Relaxed point defects in Cu2Ta4O11 (C2/c)

Each is one defect in a periodic cell, named by the atoms that it adds and removes. Nearby atoms may have rearranged, and its site needn't be the most stable one. Unless it was free, the lattice is the bulk crystal's, which may come from another functional.

Cu in place of one O atom (Cu13O65Ta24, charge +3), loosely relaxed in r2SCAN:
102
Lattice="-5.4088 -9.2907 0.0148 -5.4088 9.2907 0.0148 3.5856 0 -12.4559" pbc="T T T"
Cu -1.794 -6.105 -12.404
Cu -1.832 -3.182 -12.409
Cu -1.764 0.094 -12.432
Ta -4.582 1.533 -12.399
Cu -1.839 2.975 -12.414
Ta 0.802 4.605 -12.407
Cu -1.8 6.253 -12.437
O -3.069 -5.332 -11.284
O -0.443 -2.591 -11.321
O -5.871 0.517 -11.292
O -3.042 0.861 -11.288
O -0.481 3.613 -11.308
O -3.047 7.036 -11.293
O -4.783 -3.125 -11.22
O 0.653 -0.066 -11.223
O -4.728 3.058 -11.205
O -0.942 -4.721 -9.657
O -0.949 1.494 -9.656
O -6.345 -1.591 -9.577
Ta -4.687 -2.725 -9.366
O -1.45 -7.058 -9.332
Ta -2.752 -5.551 -9.325
O -2.732 -3.167 -9.335
Ta -0.772 -2.728 -9.341
O -4.067 -0.836 -9.313
O -1.389 -0.836 -9.334
Ta -6.199 0.383 -9.288
Ta 0.691 0.367 -9.348
Ta -2.742 0.644 -9.315
O 1.305 2.269 -9.336
O -2.741 3.042 -9.303
Ta -4.678 3.482 -9.336
Ta -0.781 3.478 -9.273
O -4.089 5.371 -9.307
O -1.406 5.37 -9.333
Ta -2.749 6.856 -9.342
O -2.753 9.192 -9.323
O -4.551 1.492 -8.956
O -4.539 -4.691 -8.944
O 0.86 -1.614 -8.947
O -2.412 -5.372 -7.351
O -0.771 -3.133 -7.417
O -0.765 3.088 -7.409
O -5.005 -2.535 -7.312
O -6.201 0.055 -7.328
O 0.414 0.574 -7.322
O -2.414 0.846 -7.348
O -5.042 3.632 -7.303
O -2.432 7.006 -7.33
Cu -3.535 -9.133 -6.204
Cu -3.573 -6.324 -6.237
Ta -0.94 -4.58 -6.249
Cu -3.637 -3.134 -6.199
Ta -6.352 -1.676 -6.201
Cu -3.7 0.106 -6.211
Cu -6.461 1.534 -6.184
Ta -0.912 1.574 -6.222
Cu -3.689 2.986 -6.188
Cu -3.671 6.176 -6.203
O -2.268 2.525 -5.065
O -4.892 -6.884 -5.043
O -2.283 -3.693 -5.033
O -4.845 -0.788 -5.028
O -7.611 -0.526 -5.04
O -1.052 0.022 -4.972
O -6.534 2.984 -4.981
O -4.88 5.378 -5.022
O -6.499 -3.052 -4.921
O -2.783 4.729 -3.471
O -2.839 -1.587 -3.401
O -9.265 0.732 -3.31
Ta -1.26 -0.45 -3.163
Ta -4.601 -6.8 -3.074
O -2.978 -5.698 -3.14
O -4.594 -3.585 -3.089
Ta -2.749 -3.621 -3.062
Ta -4.543 -0.465 -3.125
O -6.116 0.869 -3.143
O -3.229 0.902 -3.119
Ta -2.485 2.757 -3.059
Ta -4.507 5.673 -3.091
O -5.508 7.368 -3.127
O -6.086 -5.502 -3.023
Ta -6.557 -3.511 -3.027
O -8.418 -2.255 -2.994
Ta -7.802 -0.446 -3.021
Ta -6.353 2.859 -3.026
O -4.513 3.163 -3.048
O -0.895 1.455 -2.754
O -6.306 4.864 -2.803
O -6.113 -1.563 -2.714
O -2.603 -3.097 -1.251
O -4.172 -0.751 -1.168
O -7.926 0.026 -1.18
O -2.578 3.107 -1.19
O -4.219 5.387 -1.161
O -4.21 -6.973 -1.117
O -6.827 -3.664 -1.077
O -1.397 -0.593 -1.131
O -6.814 2.539 -1.137
Ta -2.745 -1.547 0.002
Cu -5.412 9.218 0.013

Cu in place of one O atom (Cu13O65Ta24, charge -1), loosely relaxed in r2SCAN:
102
Lattice="-5.4088 -9.2907 0.0148 -5.4088 9.2907 0.0148 3.5856 0 -12.4559" pbc="T T T"
Cu -1.944 -6.166 -12.383
Ta 0.856 -1.55 -12.438
Cu 3.56 0.031 -12.448
Cu -1.742 3.214 -12.316
O -0.421 -2.577 -11.3
O -5.844 0.558 -11.341
O -3.059 0.859 -11.326
O -4.73 3.032 -11.284
O -0.323 3.671 -11.263
O -3.038 7.021 -11.296
O -3.067 -5.294 -11.227
O -4.689 -3.101 -11.227
O 0.698 -0.047 -11.213
O -0.931 -4.714 -9.672
O -6.332 -1.63 -9.681
O -0.909 1.493 -9.696
Ta -4.686 3.435 -9.476
Ta -4.665 -2.726 -9.361
O -4.046 -0.851 -9.355
Ta -6.16 0.363 -9.391
Ta -2.726 0.647 -9.434
O -2.718 3.021 -9.364
O -4.073 5.352 -9.358
Ta -2.72 -5.552 -9.29
O -2.71 -3.167 -9.288
Ta -0.749 -2.741 -9.273
O -1.366 -0.839 -9.335
Ta 0.723 0.36 -9.341
O -6.803 2.247 -9.334
O 1.358 2.248 -9.289
Ta -0.759 3.466 -9.302
O -1.397 5.344 -9.326
Ta -2.726 6.824 -9.343
O -2.723 9.196 -9.335
O -4.52 -4.7 -8.953
O 0.896 -1.619 -8.955
O -4.524 1.477 -9.024
O -6.111 -0.071 -7.473
O -0.703 -3.162 -7.415
O -2.434 0.869 -7.408
O -0.718 3.074 -7.425
O -5.037 3.59 -7.387
O -2.393 7.014 -7.372
O -2.42 -5.366 -7.325
O -4.976 -2.571 -7.332
O 0.347 0.516 -7.341
Cu -3.785 -6.072 -6.257
Cu 1.722 -0.121 -6.268
Cu -3.695 0.094 -6.275
Cu -3.607 -3.17 -6.215
Ta -6.293 -1.556 -6.24
Ta -0.985 1.556 -6.209
Cu -3.701 2.996 -6.244
Ta -6.234 4.575 -6.191
Cu -3.595 6.209 -6.201
O -4.931 -6.952 -5.078
O -2.218 -3.704 -5.092
O -4.845 -0.761 -5.07
O -7.637 -0.532 -5.128
O -2.335 2.53 -5.07
O -6.461 -3.099 -5.013
O -1.063 0.032 -5.001
Cu -7.849 1.592 -4.955
O -6.41 3.07 -4.974
O -4.795 5.386 -5.038
O -2.69 -1.483 -3.49
O -2.704 4.716 -3.384
Ta -6.321 -3.597 -3.161
O -3.336 7.258 -3.154
Ta -4.346 -6.949 -3.092
O -5.525 -5.268 -3.115
Ta -2.371 -3.434 -3.089
O -4.411 -2.932 -3.117
O -0.524 -2.201 -3.091
Ta -4.547 -0.786 -3.103
Ta -1.152 -0.235 -3.107
O -3.135 0.719 -3.056
Ta -2.74 2.679 -3.06
Ta -4.433 5.769 -3.1
O -4.469 -9.03 -3.044
O -2.969 -5.462 -3.023
Ta -7.894 -0.186 -2.981
O -6.028 0.76 -3.01
Ta -6.628 2.699 -2.977
O -4.584 2.871 -3.023
O -6.34 -1.57 -2.822
O -0.933 1.713 -2.836
O -6.178 4.728 -2.785
O -2.487 -3.059 -1.21
O -2.541 3.137 -1.201
O -4.15 5.454 -1.15
O -4.359 -6.972 -1.062
O -6.738 -3.655 -1.142
O -4.234 -0.87 -1.126
O -1.421 -0.502 -1.105
O -7.878 -0.205 -1.039
O -6.659 2.64 -0.958
Ta -8.142 1.544 -0.253
Ta -8.073 -4.608 -0.008
Cu -5.378 -3.105 0.007
Cu -5.498 -0.077 0
Cu -5.401 6.205 0.01

Cu in place of one O atom (Cu13O65Ta24, charge -3), loosely relaxed in r2SCAN:
102
Lattice="-5.4088 -9.2907 0.0148 -5.4088 9.2907 0.0148 3.5856 0 -12.4559" pbc="T T T"
Cu -1.678 -6.15 -12.374
Cu -1.91 -2.953 -12.411
Cu -1.837 3.044 -12.375
Ta 0.895 4.566 -12.437
O -2.992 -5.362 -11.291
O -0.434 -2.513 -11.325
O -4.735 3.007 -11.28
O -0.414 3.612 -11.295
O -3.018 7.096 -11.308
O -4.696 -3.092 -11.247
O 0.683 0.006 -11.233
O -5.802 0.56 -11.188
O -2.974 0.897 -11.22
O -0.932 -4.686 -9.701
O -6.33 -1.625 -9.653
O -0.897 1.507 -9.62
Ta -4.71 3.424 -9.498
Ta 0.754 0.382 -9.377
Ta -2.721 0.671 -9.374
O -4.079 5.366 -9.397
Ta -2.741 6.83 -9.365
O -4.019 -7.026 -9.316
Ta -2.708 -5.526 -9.298
O -2.725 -3.173 -9.308
Ta -0.756 -2.712 -9.301
O -4.055 -0.835 -9.308
O -1.383 -0.838 -9.315
Ta -6.159 0.377 -9.327
O -6.769 2.296 -9.297
O -2.723 3.044 -9.318
Ta -0.781 3.473 -9.281
O -1.407 5.35 -9.338
O -2.713 9.239 -9.325
Ta -4.689 -2.705 -9.242
O -4.528 -4.701 -9.022
O 0.894 -1.594 -8.984
O -4.514 1.5 -8.927
O -0.719 -3.135 -7.442
O -6.139 -0.041 -7.406
O -0.691 3.105 -7.417
O -5.017 3.645 -7.354
O -2.42 7.029 -7.391
O -2.412 -5.342 -7.349
O -5.021 -2.562 -7.33
O 0.432 0.551 -7.347
O -2.385 0.862 -7.34
Cu -3.64 -0.007 -6.262
Cu -3.626 3.069 -6.258
Cu -3.601 -6.162 -6.166
Cu -3.634 -3.08 -6.2
Ta -0.885 1.546 -6.229
Ta -6.253 4.606 -6.186
Cu -3.63 6.229 -6.217
Cu -3.635 -9.242 -6.122
Ta -6.482 -1.435 -6.117
O -2.23 -3.64 -5.099
O -4.847 -0.817 -5.088
O -2.22 2.583 -5.121
O -4.826 5.397 -5.051
O -4.8 -7.042 -5.041
O -6.517 -3.069 -5.011
O -7.688 -0.521 -4.986
O -1.077 0.039 -5.033
O -6.508 3.144 -4.948
O -2.735 -1.476 -3.503
O -2.704 4.732 -3.494
O -8.084 1.592 -3.307
O -4.547 -9.17 -3.074
O -5.851 -5.354 -3.109
O -3.148 -5.356 -3.079
Ta -6.457 -3.452 -3.134
Ta -2.531 -3.45 -3.096
O -4.503 -3.047 -3.111
O -0.486 -2.249 -3.136
Ta -4.521 -0.609 -3.126
Ta -1.116 -0.335 -3.148
O -3.111 0.841 -3.146
Ta -2.53 2.766 -3.124
O -4.487 3.206 -3.088
Ta -4.491 5.578 -3.051
Ta -4.479 -6.86 -3.039
O -5.737 0.903 -3.039
Ta -6.474 2.745 -3.017
O -8.622 -2.275 -2.912
O -6.307 -1.473 -2.822
O -0.911 1.637 -2.786
O -6.304 4.726 -2.698
Ta -8.005 -0.34 -2.575
O -2.534 -3.024 -1.222
O -4.201 -0.814 -1.169
O -2.501 3.12 -1.228
O -4.22 -7.118 -1.117
O -6.809 -3.649 -1.118
O -1.383 -0.521 -1.146
O -6.766 2.491 -1.073
O -4.186 5.294 -1.102
Cu -10.199 -0.432 -0.835
Cu -6.098 -0.47 -0.513
Cu -8.203 -1.537 -0.13
Ta -8.088 1.179 -0.093
Ta -2.708 -1.497 -0.02
Cu -5.147 6.553 0.011

Cu in place of one O atom (Cu13O65Ta24, charge +2, atomic moments summing to 0.7 μB), loosely relaxed in r2SCAN:
102
Lattice="-5.4088 -9.2907 0.0148 -5.4088 9.2907 0.0148 3.5856 0 -12.4559" pbc="T T T"
Cu -1.813 -6.133 -12.421
Cu -1.807 -3.157 -12.422
Ta 0.896 -1.566 -12.446
Cu -1.791 0.067 -12.433
Ta -4.614 1.588 -12.376
Cu -1.821 3.047 -12.395
Ta 0.865 4.588 -12.4
Cu -1.777 6.235 -12.396
Cu -1.811 9.235 -12.416
O -3.045 -5.36 -11.254
O -0.418 -2.591 -11.32
O -5.866 0.547 -11.264
O -3.049 0.864 -11.299
O -0.437 3.618 -11.284
O -3.028 7.029 -11.265
O -4.751 -3.114 -11.238
O 0.686 -0.057 -11.227
O -4.735 3.087 -11.178
O -0.937 1.486 -9.664
O -0.933 -4.716 -9.64
O -6.339 -1.597 -9.608
Ta -4.69 -2.736 -9.395
O -1.404 -0.843 -9.364
Ta 0.711 0.362 -9.362
Ta -2.742 0.642 -9.354
Ta -2.726 -5.563 -9.278
O -2.735 -3.158 -9.338
Ta -0.784 -2.72 -9.345
O -4.08 -0.834 -9.314
O -6.835 2.235 -9.256
O 1.326 2.254 -9.295
O -2.722 3.031 -9.291
Ta -4.67 3.488 -9.296
Ta -0.763 3.461 -9.257
O -4.05 5.355 -9.282
O -1.377 5.367 -9.306
Ta -2.73 6.85 -9.298
O -2.738 9.195 -9.287
Ta -6.178 0.372 -9.229
O -4.526 -4.701 -8.96
O 0.866 -1.622 -8.97
O -4.529 1.497 -8.959
O -0.763 -3.118 -7.434
O -2.432 0.814 -7.364
O -0.712 3.045 -7.394
O -2.429 -5.32 -7.323
O -4.983 -2.574 -7.325
O -6.142 0.012 -7.337
O 0.34 0.484 -7.347
O -5.032 3.636 -7.292
O -2.396 7.052 -7.32
Cu 1.718 -0.115 -6.257
Cu -3.654 -6.233 -6.249
Ta -0.889 -4.556 -6.216
Cu -3.605 -3.138 -6.212
Ta -6.238 -1.637 -6.216
Cu -3.673 0.047 -6.201
Ta -0.96 1.498 -6.229
Cu -3.654 3.046 -6.183
Cu -3.633 6.264 -6.167
Cu -7.209 1.398 -5.408
O -4.83 -7.047 -5.051
O -7.64 -0.44 -5.073
O -2.246 2.525 -5.083
O -2.243 -3.63 -5.038
O -4.837 -0.79 -5.001
O -1.098 -0.006 -4.967
O -6.524 3.082 -4.986
O -4.844 5.396 -5.04
O -6.513 -3.014 -4.94
O -2.726 4.721 -3.508
O -2.723 -1.485 -3.345
O -4.359 -8.995 -3.152
Ta -4.588 -6.908 -3.107
O -3.054 -5.604 -3.127
O -5.972 -5.473 -3.069
Ta -2.706 -3.518 -3.074
O -4.565 -3.383 -3.112
Ta -4.492 -0.485 -3.064
Ta -0.966 -0.443 -3.124
O -6.078 0.861 -3.062
O -3.399 1.02 -3.115
Ta -2.525 2.779 -3.08
O -5.553 7.174 -3.099
Ta -6.532 -3.466 -3.047
O -8.428 -2.264 -3.022
Ta -7.851 -0.376 -2.987
Ta -6.511 2.843 -3.002
O -4.571 3.301 -3.048
Ta -4.487 5.54 -3.046
O -6.351 4.839 -2.77
O -6.182 -1.507 -2.709
O -0.979 1.523 -2.737
O -2.587 -3.09 -1.222
O -7.947 0.073 -1.173
O -2.565 3.13 -1.202
O -4.224 -7 -1.129
O -6.795 -3.674 -1.08
O -4.166 -0.777 -1.126
O -1.354 -0.595 -1.128
O -6.829 2.597 -1.069
O -4.19 5.38 -1.116

Cu in place of one O atom (Cu13O65Ta24, charge -2, atomic moments summing to 0.7 μB), loosely relaxed in r2SCAN:
102
Lattice="-5.4088 -9.2907 0.0148 -5.4088 9.2907 0.0148 3.5856 0 -12.4559" pbc="T T T"
Cu -1.717 -6.16 -12.388
Cu -1.898 -2.948 -12.434
Cu -1.831 3.042 -12.386
Ta 0.886 4.588 -12.436
O -3.001 -5.34 -11.299
O -4.688 -3.041 -11.264
O -0.443 -2.502 -11.331
O -4.718 2.983 -11.257
O -0.423 3.637 -11.304
O -3.022 7.107 -11.308
O 0.683 0.008 -11.233
O -2.982 0.898 -11.208
O -5.755 0.549 -11.149
O -0.927 -4.687 -9.714
O -6.331 -1.611 -9.636
O -0.895 1.513 -9.619
Ta -4.705 3.43 -9.464
Ta 0.757 0.388 -9.375
Ta -2.715 0.67 -9.356
O -4.078 5.367 -9.393
Ta -2.741 6.837 -9.371
O -4.02 -7.015 -9.328
Ta -2.708 -5.522 -9.31
O -2.722 -3.169 -9.313
Ta -0.755 -2.711 -9.308
O -4.051 -0.832 -9.278
O -1.382 -0.833 -9.308
Ta -6.16 0.384 -9.28
O -6.762 2.298 -9.295
O -2.72 3.049 -9.307
Ta -0.779 3.48 -9.282
O -1.405 5.36 -9.342
O -2.713 9.251 -9.319
Ta -4.689 -2.697 -9.245
O -4.526 -4.688 -9.032
O 0.893 -1.591 -8.987
O -4.507 1.503 -8.901
O -2.416 -5.345 -7.359
O -0.723 -3.144 -7.445
O -6.156 -0.032 -7.371
O -0.683 3.111 -7.417
O -2.432 7.032 -7.384
O -5.038 -2.557 -7.323
O 0.456 0.561 -7.336
O -2.379 0.861 -7.331
O -5.011 3.647 -7.348
Cu -3.634 -0.016 -6.253
Cu -3.601 -6.162 -6.171
Cu -3.644 -3.089 -6.199
Ta -0.88 1.549 -6.236
Cu -3.61 3.087 -6.25
Ta -6.277 4.61 -6.193
Cu -3.644 6.218 -6.221
Ta -6.483 -1.469 -6.12
Cu -9.038 0.028 -6.08
O -2.239 -3.655 -5.095
O -4.846 -0.837 -5.092
O -2.203 2.592 -5.113
O -4.835 5.378 -5.052
O -4.785 -7.049 -5.034
O -6.513 -3.09 -5.013
O -1.08 0.043 -5.036
O -7.686 -0.549 -4.934
O -6.521 3.129 -4.947
O -2.734 -1.493 -3.509
O -2.703 4.73 -3.485
O -8.077 1.552 -3.261
Ta -1.122 -0.35 -3.161
O -3.106 0.836 -3.151
O -4.55 -9.167 -3.093
Ta -4.481 -6.884 -3.052
O -5.85 -5.378 -3.098
O -3.14 -5.392 -3.073
Ta -6.437 -3.483 -3.138
Ta -2.536 -3.469 -3.083
O -4.494 -3.09 -3.112
O -0.483 -2.261 -3.131
Ta -4.503 -0.609 -3.142
O -5.724 0.897 -3.062
Ta -2.521 2.763 -3.122
O -4.487 3.21 -3.087
Ta -4.503 5.552 -3.062
O -8.633 -2.267 -2.976
Ta -6.467 2.733 -3.036
O -6.286 -1.5 -2.844
O -0.911 1.625 -2.77
Ta -7.99 -0.399 -2.674
O -6.305 4.709 -2.691
O -2.535 -3.024 -1.219
O -4.221 -0.816 -1.176
O -1.385 -0.523 -1.154
O -2.501 3.15 -1.229
O -4.225 -7.134 -1.1
O -6.812 -3.619 -1.126
O -6.772 2.474 -1.069
O -4.187 5.33 -1.113
Cu -10.199 -0.404 -0.879
Cu -6.131 -0.39 -0.553
Cu -8.221 -1.491 -0.149
Ta -2.715 -1.483 -0.024
Ta -8.108 1.252 -0.033
Cu -5.157 6.573 0.005

Cu in place of one Ta atom (Cu13O66Ta23, charge -4), loosely relaxed in r2SCAN:
102
Lattice="-5.4088 -9.2907 0.0148 -5.4088 9.2907 0.0148 3.5856 0 -12.4559" pbc="T T T"
Ta -4.432 -4.65 -12.401
Cu -1.79 3.117 -12.334
Cu -1.522 -5.996 -12.189
O -0.456 -2.563 -11.3
O -6.016 0.439 -11.304
O -2.877 0.752 -11.278
O -4.946 3.215 -11.268
O -0.351 3.632 -11.277
O -3.079 7.014 -11.333
O -2.999 -5.342 -11.206
O -4.671 -3.136 -11.193
O 0.686 -0.049 -11.242
O -1.027 -4.679 -9.555
O -6.316 -1.7 -9.642
O -0.864 1.546 -9.64
Ta -2.71 0.735 -9.457
Ta -4.754 3.457 -9.484
Ta -6.097 0.313 -9.448
Ta 0.697 0.316 -9.354
O -2.749 2.978 -9.42
O -4.145 5.39 -9.367
Ta -2.745 6.86 -9.375
O -2.723 9.099 -9.366
O -3.972 -7.137 -9.292
O -2.702 -2.926 -9.28
Ta -4.593 -2.692 -9.31
O -4.131 -0.764 -9.339
O -1.274 -0.764 -9.31
O -6.767 2.23 -9.282
Ta -0.805 3.518 -9.297
O -1.524 5.291 -9.349
Ta -2.733 -5.682 -9.239
Ta -0.743 -2.719 -9.226
O -4.504 -4.709 -8.988
O -4.529 1.507 -9.049
O 0.897 -1.621 -8.909
O -0.745 -3.091 -7.38
O -6.175 -0.063 -7.447
O -2.379 0.842 -7.358
O -0.744 3.092 -7.437
O -2.407 6.968 -7.386
O -2.433 -5.352 -7.314
O -4.998 -2.574 -7.345
O 0.426 0.547 -7.335
O -5.021 3.644 -7.335
Ta -6.389 -1.488 -6.252
Cu -3.588 -0.043 -6.276
Cu -3.645 -6.152 -6.153
Cu -3.621 -3.104 -6.214
Cu -9.007 0.043 -6.166
Ta -0.912 1.548 -6.222
Cu -3.634 3.055 -6.248
Ta -6.254 4.583 -6.161
Cu -3.617 6.193 -6.214
O -4.854 -7.036 -5.071
O -2.238 -3.624 -5.084
O -4.799 -0.844 -5.116
O -7.621 -0.548 -5.079
O -2.25 2.55 -5.108
O -6.49 -3.104 -5.048
O -1.08 0.004 -5.007
O -6.468 3.158 -4.967
O -4.828 5.418 -5.042
O -2.722 4.717 -3.535
O -2.73 -1.486 -3.441
O -8.113 1.589 -3.365
Ta -6.492 -3.476 -3.203
Ta -4.501 -0.512 -3.191
O -5.96 -5.431 -3.118
O -3.102 -5.431 -3.089
Ta -2.641 -3.503 -3.119
O -4.532 -3.27 -3.148
Ta -1.02 -0.422 -3.147
O -5.875 0.867 -3.133
O -3.261 0.943 -3.138
Ta -2.522 2.78 -3.089
O -4.511 3.289 -3.062
Ta -4.49 5.527 -3.053
O -5.71 7.096 -3.079
O -4.485 -9.173 -3.009
Ta -4.523 -6.931 -2.972
O -8.499 -2.294 -3.047
Ta -6.546 2.783 -2.965
O -6.207 -1.516 -2.875
Ta -7.889 -0.362 -2.931
O -0.961 1.55 -2.804
O -6.327 4.797 -2.772
O -4.358 -6.948 -1.151
O -2.564 -3.059 -1.236
O -4.236 -0.852 -1.223
O -1.475 -0.536 -1.166
O -2.511 3.145 -1.202
O -6.779 -3.631 -1.128
O -7.697 -0.12 -1.147
O -6.629 2.655 -1.109
O -4.157 5.371 -1.096
Cu -5.715 -0.202 -0.24
Cu -0.035 -0.023 -0.11
Cu -5.411 -3.095 0.014
Ta -2.803 -1.544 -0.027
Cu -8.117 1.546 0.022
Cu -5.414 6.19 0.013

Cu in place of one Ta atom (Cu13O66Ta23, charge -3, atomic moments summing to 1 μB), loosely relaxed in r2SCAN:
102
Lattice="-5.4088 -9.2907 0.0148 -5.4088 9.2907 0.0148 3.5856 0 -12.4559" pbc="T T T"
Ta -4.446 -4.657 -12.395
Cu -1.765 3.126 -12.352
Cu -1.604 -6.145 -12.255
O -0.448 -2.561 -11.32
O -6.056 0.407 -11.272
O -2.979 0.833 -11.291
O -4.879 3.062 -11.265
O -0.351 3.622 -11.263
O -3.072 7.018 -11.328
O -2.993 -5.379 -11.233
O -4.684 -3.149 -11.183
O 0.705 -0.049 -11.237
O -0.871 1.536 -9.652
O -1.015 -4.702 -9.616
O -6.317 -1.717 -9.607
Ta -4.773 3.425 -9.474
Ta -6.102 0.297 -9.419
Ta 0.705 0.311 -9.356
Ta -2.706 0.715 -9.446
O -2.766 2.961 -9.384
O -4.165 5.37 -9.385
Ta -2.755 6.857 -9.375
O -3.942 -7.159 -9.29
Ta -2.738 -5.682 -9.252
O -2.699 -2.975 -9.288
Ta -4.59 -2.704 -9.302
Ta -0.737 -2.736 -9.261
O -4.113 -0.781 -9.344
O -1.301 -0.78 -9.34
O -6.741 2.234 -9.276
Ta -0.835 3.515 -9.3
O -1.555 5.276 -9.348
O -2.721 9.089 -9.336
O -4.515 -4.725 -8.993
O -4.526 1.48 -9
O 0.886 -1.629 -8.914
O -0.746 -3.111 -7.41
O -6.176 -0.063 -7.43
O -2.384 0.838 -7.374
O -0.739 3.084 -7.439
O -5.015 3.637 -7.353
O -2.409 6.967 -7.381
O -2.425 -5.358 -7.33
O -5.003 -2.576 -7.336
O 0.419 0.542 -7.335
Cu -3.604 -0.025 -6.269
Cu -3.631 -6.17 -6.16
Cu -3.618 -3.099 -6.214
Ta -6.394 -1.501 -6.24
Cu -9.006 0.042 -6.168
Ta -0.913 1.548 -6.222
Cu -3.635 3.055 -6.246
Ta -6.249 4.596 -6.174
Cu -3.618 6.194 -6.214
O -4.85 -7.033 -5.055
O -2.232 -3.62 -5.092
O -4.81 -0.838 -5.099
O -7.628 -0.541 -5.061
O -2.244 2.554 -5.108
O -6.489 -3.084 -5.018
O -1.087 0.011 -5.004
O -6.467 3.158 -4.984
O -4.827 5.419 -5.047
O -2.713 4.724 -3.529
O -2.719 -1.47 -3.436
O -8.117 1.615 -3.414
Ta -6.498 -3.459 -3.167
Ta -4.497 -0.514 -3.177
O -5.933 -5.415 -3.088
O -3.122 -5.414 -3.085
Ta -2.644 -3.491 -3.126
O -4.536 -3.219 -3.141
Ta -0.99 -0.419 -3.144
O -5.902 0.861 -3.138
O -3.292 0.963 -3.139
Ta -2.531 2.784 -3.088
O -4.513 3.297 -3.093
Ta -4.479 5.53 -3.053
O -5.679 7.111 -3.081
O -4.467 -9.156 -3.045
Ta -4.528 -6.91 -2.983
O -8.477 -2.275 -3.029
Ta -6.541 2.798 -2.995
Ta -7.87 -0.329 -2.94
O -6.22 -1.493 -2.813
O -0.955 1.56 -2.791
O -6.326 4.812 -2.806
O -2.55 -3.046 -1.246
O -4.241 -0.816 -1.195
O -1.475 -0.526 -1.181
O -2.531 3.144 -1.207
O -4.255 -7.028 -1.138
O -6.785 -3.634 -1.108
O -7.764 0.034 -1.149
O -6.588 2.688 -1.142
O -4.162 5.37 -1.101
Cu -5.63 -0.049 -0.174
Cu -0.062 -0.03 -0.092
Cu -5.41 -3.098 0.014
Ta -2.788 -1.539 -0.033
Cu -8.115 1.548 0.021
Cu -5.41 6.194 0.014

Ta in place of one O atom (Cu12O65Ta25, charge +1), loosely relaxed in r2SCAN:
102
Lattice="-5.4088 -9.2907 0.0148 -5.4088 9.2907 0.0148 3.5856 0 -12.4559" pbc="T T T"
Ta 0.972 -1.439 -12.437
Cu -1.767 -0.01 -12.436
Ta -4.602 1.191 -12.396
Cu -1.89 3.203 -12.405
Cu -1.85 6.097 -12.41
O -0.39 -2.622 -11.359
O -4.725 3.117 -11.408
O -3.099 -5.34 -11.287
O -2.989 0.819 -11.307
O -0.452 3.668 -11.325
O -3.016 7.014 -11.284
O -4.73 -3.081 -11.223
O 0.711 -0.059 -11.217
O -5.852 0.37 -11.245
O -0.936 -4.758 -9.745
O -0.919 1.491 -9.7
O -6.332 -1.656 -9.583
Ta -2.77 -5.552 -9.361
Ta -0.702 -2.764 -9.387
Ta -4.59 -2.68 -9.361
O -6.794 2.264 -9.361
O -2.776 2.959 -9.365
O -4.145 5.324 -9.359
O -2.675 -3.218 -9.347
O -3.934 -0.884 -9.302
O -1.294 -0.833 -9.337
O 2.643 -0.051 -9.326
Ta -6.27 0.347 -9.272
Ta 0.674 0.35 -9.278
O 1.327 2.255 -9.338
Ta -4.745 3.399 -9.335
Ta -0.781 3.464 -9.314
O -1.534 5.258 -9.315
Ta -2.718 6.779 -9.307
Ta -2.694 0.666 -9.249
O -4.558 1.434 -9.093
O -4.557 -4.679 -8.994
O 0.906 -1.646 -8.958
O -0.733 -3.216 -7.477
O -2.434 -5.422 -7.367
O -5.01 -2.57 -7.354
O -6.129 -0.02 -7.413
O -2.396 0.884 -7.359
O -0.74 3.074 -7.446
O -5.019 3.545 -7.386
O 0.411 0.566 -7.328
O -2.409 7.026 -7.346
Ta -0.925 -4.679 -6.288
Cu -3.595 -9.222 -6.2
Cu -3.653 -3.175 -6.246
Ta -6.278 -1.574 -6.216
Cu -3.601 0.065 -6.195
Cu -3.634 2.994 -6.25
Cu -3.617 6.149 -6.226
Cu -3.569 -6.239 -6.093
Ta -0.762 1.693 -6.082
O -2.272 -3.718 -5.118
O -4.816 -0.811 -5.065
O -7.617 -0.481 -5.082
O -1.105 0.031 -5.057
O -2.225 2.586 -5.096
O -4.86 5.311 -5.102
O -6.501 -3.05 -4.998
O -6.548 3.065 -5
O -4.8 -6.974 -4.909
O -2.736 -1.469 -3.477
O -2.704 4.733 -3.481
Ta -2.477 -3.397 -3.177
O -0.563 -2.324 -3.151
Ta -8.062 -0.42 -3.157
Ta -1.118 -0.33 -3.204
O -8.151 1.628 -3.231
Ta -6.437 2.674 -3.168
O -3.283 7.043 -3.192
Ta -6.428 -3.493 -3.118
O -4.481 -3.007 -3.125
Ta -4.533 -0.651 -3.09
O 0.844 0.011 -3.052
O -3.147 0.825 -3.111
O -5.762 0.886 -3.067
Ta -2.525 2.756 -3.071
O -4.487 3.206 -3.099
Ta -4.521 5.503 -3.135
O -5.88 -5.36 -3.029
O -3.175 -5.272 -2.793
O -6.346 -1.47 -2.804
O -0.941 1.599 -2.789
O -6.318 4.67 -2.799
Ta -4.506 -6.843 -2.599
O -7.926 -0.126 -1.21
O -2.484 3.158 -1.195
O -4.224 5.364 -1.171
O -6.838 -3.581 -1.135
O -2.559 -3.265 -1.14
O -4.176 -0.9 -1.137
O -1.371 -0.536 -1.134
O -6.893 2.683 -1.057
Ta -3.032 -5.242 -0.705
Cu -5.347 -8.403 -0.518
Cu -5.413 -5.975 -0.259
Cu -5.24 -3.424 -0.068
Ta -8.135 -4.6 0.019
